Relaxed point defects in ReAlSi (P4/nmm)

Each is one defect in a periodic cell, named by the atoms that it adds and removes. Nearby atoms may have rearranged, and its site needn't be the most stable one. Unless it was free, the lattice is the bulk crystal's, which may come from another functional.

One interstitial H atom (Al8HRe8Si8), relaxed in r2SCAN with the lattice free:
25
Lattice="0 -6.3639 0 -3.1818 3.182 -8.0588 12.7432 -12.7279 16.1113" pbc="T T T"
Re -2.377 -2.369 -6.169
Re -2.377 0.817 -6.169
Al -0.729 -0.776 -4.839
Al -0.764 -3.958 -4.728
Si 0.808 -5.552 -0.655
Si 0.808 -2.364 -0.655
Si 2.401 -7.14 0.704
Si 2.392 -3.958 0.68
Re 4.001 -8.73 1.873
Re 4.001 -5.549 1.873
Al 5.604 -10.322 3.333
Al 5.548 -7.14 3.292
Al 4.015 -8.73 4.775
Al 4.015 -5.55 4.775
Re 5.596 -10.322 6.222
Re 5.574 -7.14 6.225
Si 7.173 -11.92 7.402
Si 7.173 -8.723 7.402
Si 8.779 -13.504 8.758
Si 8.78 -10.322 8.756
Al 10.308 -15.191 12.806
H 11.149 -13.504 12.775
Al 10.308 -11.816 12.806
Re 11.946 -16.686 14.266
Re 11.941 -13.504 14.282
